Relaxed structures from a DFT study of these cases:
- the reaction Ru(chd)(CO)3 → Ru(chd)(CO)2* + CO (Ru(chd)(CO)3 = tricarbonyl(1,3-cyclohexadiene)ruthenium) at a full inhibitor layer of bis(dimethylamino)dimethylsilane (bound by SiMe2(NMe2)2 + H* → SiC4H12N* + C2H7N; 0.7 per nm²) on methylated amorphous SiO2 (a model of SiOCH), with 2.8 Si-CH3 and 1.4 OH per nm²
- the reaction O-H* + Ru(chd)(CO)3 → O-Ru(CO)3(chd·H)* (Ru(chd)(CO)3 = tricarbonyl(1,3-cyclohexadiene)ruthenium) at a full inhibitor layer of bis(dimethylamino)dimethylsilane (bound by SiMe2(NMe2)2 + H* → SiC4H12N* + C2H7N; 0.7 per nm²) on methylated amorphous SiO2 (a model of SiOCH), with 2.8 Si-CH3 and 1.4 OH per nm²
- the reaction [C4H12NSi]* + Ru(chd)(CO)3 → [C4H12NSi]Ru(chd)(CO)2* + CO (Ru(chd)(CO)3 = tricarbonyl(1,3-cyclohexadiene)ruthenium) at a full inhibitor layer of bis(dimethylamino)dimethylsilane (bound by SiMe2(NMe2)2 + H* → SiC4H12N* + C2H7N; 0.7 per nm²) on methylated amorphous SiO2 (a model of SiOCH), with 2.8 Si-CH3 and 1.4 OH per nm²
- tricarbonyl(1,3-cyclohexadiene)ruthenium adsorbed on a full inhibitor layer of bis(dimethylamino)dimethylsilane (bound by SiMe2(NMe2)2 + H* → SiC4H12N* + C2H7N; 0.7 per nm²) on methylated amorphous SiO2 (a model of SiOCH), with 2.8 Si-CH3 and 1.4 OH per nm²

They can include metastable forms and reference structures, such as a clean host or a free molecule. Learned potentials proposed many of the starting structures, and made any amorphous part.

A slab (C17H39NO59RuSi30), relaxed in r2SCAN+rVV10 with the first 34 atoms held:
147
Lattice="12.0481 0 0 -0.1842 12.0409 0 0 0 30" pbc="T T F"
H 6.495 8.504 6
H 1.397 2.37 6.221
H 5.891 4.253 6.189
H 11.44 11.547 6.236
O 0.269 11.591 6.618
O 0.771 2.226 6.933
O 8.161 3.645 7.092
H 10.633 4.226 7.212
Si 6.606 3.958 7.436
Si 6.571 8.685 7.449
Si 0.771 0.764 7.654
O 7.192 10.182 7.744
H 2.94 4.14 7.884
Si 9.444 3.98 8.027
O 5.941 2.668 8.148
O 7.549 7.546 8.092
O 5.076 8.57 8.086
O 2.237 0.405 8.21
O 6.488 5.182 8.481
O 9.145 0.083 8.704
O 11.695 0.874 8.784
O 9.067 5.368 8.81
O 3.884 10.753 8.875
O 9.703 2.679 8.951
Si 7.654 6.183 8.968
Si 7.948 10.878 9.001
Si 3.326 0.06 9.346
Si 10.2 1.178 9.301
Si 4.285 9.267 9.312
O 8.806 9.659 9.647
O 2.968 8.441 9.835
O 6.863 11.426 10.101
O 5.329 9.28 10.562
O 2.308 11.819 10.685
Si 3.016 4.297 9.33
O 3.012 5.892 9.465
O 4.472 1.164 9.662
Si 5.366 2.515 9.668
O 4.384 3.746 9.989
O 1.804 3.593 10.148
O 7.308 6.462 10.516
Si 2.847 7.022 10.577
O 6.538 2.63 10.803
O 10.324 1.088 10.904
Si 9.197 9.486 11.217
O 1.402 6.786 11.28
O 11.729 3.257 11.536
O 10.67 10.04 11.498
O 4.132 7.031 11.581
Si 1.3 3.31 11.663
O 9.02 7.971 11.718
Si 7.088 11.473 11.715
Si 10.466 2.335 11.926
O 9.041 3.16 11.866
Si 4.972 8.396 11.915
Si 7.578 2.417 12.031
Si 7.678 7.09 11.951
Si 2.003 0.292 12.132
O 7.934 0.852 12.056
O 8.164 10.351 12.1
O 1.971 1.926 12.216
O 0.31 11.841 12.334
O 6.41 7.96 12.515
O 1.686 4.57 12.639
Si 1.152 6.113 12.743
O 5.856 11.285 12.744
Si 11.427 10.62 12.8
O 3.989 9.248 12.867
O 8.009 5.964 13.034
O 0.272 9.37 13.301
O 2.727 11.605 13.26
O 10.759 1.83 13.419
O 11.695 6.121 13.354
O 7.063 2.768 13.528
H 9.219 3.898 13.739
O 1.929 7.164 13.725
O 10.409 11.261 13.908
Si 3.358 10.273 13.952
Si 1.138 8.467 14.334
Si 5.955 11.264 14.41
Si 10.307 0.726 14.51
O 9.175 4.285 14.623
Si 8.502 5.777 14.578
H 7.052 9.132 14.671
O 8.747 1.01 14.815
H 8.265 10.401 14.753
O 6.203 0.747 14.932
Si 7.361 1.881 14.902
Si 11.302 6.473 14.936
O 2.28 9.471 14.872
O 9.714 6.811 14.959
C 7.254 10.136 15.048
O 4.521 10.726 14.953
H 6.23 5.476 15.438
O 0.067 7.848 15.378
H 1.664 0.856 15.69
C 7.101 6.067 15.726
H 6.819 7.121 15.683
O 11.167 0.948 15.84
H 11.441 4.158 15.758
H 0.887 5.07 16.066
C 11.843 5.124 16.063
H 7.189 10.11 16.139
H 1.332 11.194 16.178
C 1.819 0.144 16.51
C 7.234 2.804 16.48
H 6.301 3.364 16.541
H 8.071 3.475 16.65
H 11.052 10.031 16.693
H 2.88 0.116 16.757
H 7.354 5.836 16.761
H 11.525 5.329 17.088
H 9.479 10.722 17.058
H 1.127 2.622 17.248
H 7.218 2.065 17.283
Si 11.346 0.384 17.391
H 0.945 9.162 17.441
C 10.523 10.687 17.387
H 3.267 10.066 17.477
N 1.044 0.536 17.704
C 5.186 0.372 17.907
C 1.418 1.928 18.048
O 5.836 11.676 18.088
H 2.499 1.978 18.18
H 10.561 2.558 18.228
H 9.304 1.326 18.293
C 1.49 9.278 18.371
C 2.824 9.783 18.428
H 10.547 10.235 18.378
C 10.365 1.514 18.48
H 0.943 2.226 18.98
H 4.166 8.237 19.058
C 3.788 9.193 19.441
H 10.538 1.374 19.546
H 4.657 9.845 19.541
Ru 1.411 11.178 19.509
C 0.853 9.068 19.611
H 11.873 8.734 19.681
C 2.966 0.193 20.229
C 1.663 9.446 20.748
C 0.073 11.809 20.65
O 3.856 0.68 20.784
C 3.106 8.993 20.802
H 3.15 7.942 21.111
O 11.531 0.069 21.456
H 3.625 9.562 21.577
H 1.158 9.45 21.71

A slab (C16H39NO58RuSi30), relaxed in r2SCAN+rVV10 with the first 34 atoms held:
145
Lattice="12.0481 0 0 -0.1842 12.0409 0 0 0 30" pbc="T T F"
H 6.495 8.504 6
H 1.397 2.37 6.221
H 5.891 4.253 6.189
H 11.44 11.547 6.236
O 0.269 11.591 6.618
O 0.771 2.226 6.933
O 8.161 3.645 7.092
H 10.633 4.226 7.212
Si 6.606 3.958 7.436
Si 6.571 8.685 7.449
Si 0.771 0.764 7.654
O 7.192 10.182 7.744
H 2.94 4.14 7.884
Si 9.444 3.98 8.027
O 5.941 2.668 8.148
O 7.549 7.546 8.092
O 5.076 8.57 8.086
O 2.237 0.405 8.21
O 6.488 5.182 8.481
O 9.145 0.083 8.704
O 11.695 0.874 8.784
O 9.067 5.368 8.81
O 3.884 10.753 8.875
O 9.703 2.679 8.951
Si 7.654 6.183 8.968
Si 7.948 10.878 9.001
Si 3.326 0.06 9.346
Si 10.2 1.178 9.301
Si 4.285 9.267 9.312
O 8.806 9.659 9.647
O 2.968 8.441 9.835
O 6.863 11.426 10.101
O 5.329 9.28 10.562
O 2.308 11.819 10.685
Si 3.015 4.297 9.33
O 3.01 5.893 9.462
O 4.472 1.164 9.662
Si 5.366 2.515 9.669
O 4.384 3.746 9.989
O 1.803 3.597 10.15
O 7.308 6.462 10.517
Si 2.848 7.021 10.576
O 6.534 2.627 10.809
O 10.322 1.088 10.904
Si 9.198 9.485 11.216
O 1.404 6.788 11.281
O 11.725 3.259 11.536
O 10.671 10.041 11.494
O 4.136 7.026 11.576
Si 1.296 3.313 11.665
O 9.02 7.97 11.72
Si 7.09 11.471 11.715
Si 10.461 2.338 11.925
O 9.035 3.161 11.864
Si 4.971 8.394 11.912
Si 7.575 2.415 12.038
Si 7.677 7.09 11.953
Si 2.003 0.295 12.131
O 7.932 0.85 12.063
O 8.169 10.351 12.099
O 1.968 1.929 12.216
O 0.31 11.842 12.337
O 6.409 7.962 12.516
O 1.678 4.573 12.643
Si 1.149 6.119 12.744
O 5.859 11.272 12.742
Si 11.425 10.622 12.798
O 3.976 9.242 12.858
O 8.003 5.963 13.037
O 0.268 9.37 13.299
O 2.733 11.609 13.255
O 10.751 1.834 13.418
O 11.69 6.134 13.351
O 7.068 2.764 13.538
O 1.927 7.169 13.728
H 9.211 3.894 13.767
Si 3.357 10.272 13.944
O 10.405 11.262 13.904
Si 1.134 8.473 14.336
Si 5.961 11.256 14.408
Si 10.312 0.727 14.512
O 9.154 4.287 14.648
Si 8.491 5.783 14.584
H 7.07 9.129 14.694
O 8.756 1.014 14.836
H 8.275 10.408 14.758
O 6.205 0.737 14.926
Si 7.361 1.874 14.914
Si 11.292 6.487 14.931
O 2.273 9.484 14.871
O 4.527 10.712 14.939
O 9.705 6.821 14.952
C 7.265 10.14 15.057
H 6.213 5.508 15.434
O 0.064 7.855 15.38
H 1.702 1.089 15.485
H 11.437 4.169 15.73
C 7.093 6.079 15.734
H 6.828 7.138 15.715
O 11.199 0.946 15.822
H 0.874 5.088 16.065
C 11.83 5.133 16.052
H 7.203 10.129 16.149
H 1.626 11.448 16.056
C 1.994 0.446 16.324
H 3.063 0.567 16.51
C 7.206 2.782 16.498
H 6.317 3.413 16.511
H 8.077 3.388 16.73
H 11.519 10.068 16.658
H 7.342 5.82 16.764
H 1.013 2.842 16.996
H 11.499 5.321 17.076
H 9.904 10.546 17.145
H 3.612 10.503 17.207
H 7.077 2.034 17.285
Si 11.554 0.418 17.353
C 10.966 10.653 17.394
N 1.239 0.792 17.544
H 1.412 9.391 17.548
C 1.441 2.235 17.804
H 2.511 2.437 17.863
C 3.32 10.265 18.223
H 9.464 1.133 18.338
H 10.591 2.483 18.286
C 2.05 9.64 18.388
H 11.128 10.214 18.378
C 10.507 1.417 18.506
H 0.989 2.517 18.752
H 4.918 8.954 18.788
C 4.463 9.887 19.146
H 5.241 10.651 19.085
Ru 1.933 11.632 19.357
H 10.725 1.261 19.561
C 3.504 0.796 19.723
C 1.591 9.505 19.715
O 4.448 1.389 20.031
H 0.617 9.093 19.951
C 0.896 0.255 20.608
C 3.974 9.726 20.593
C 2.499 10.059 20.696
H 4.145 8.703 20.951
H 4.533 10.383 21.262
O 0.211 0.61 21.47
H 2.124 10.115 21.714
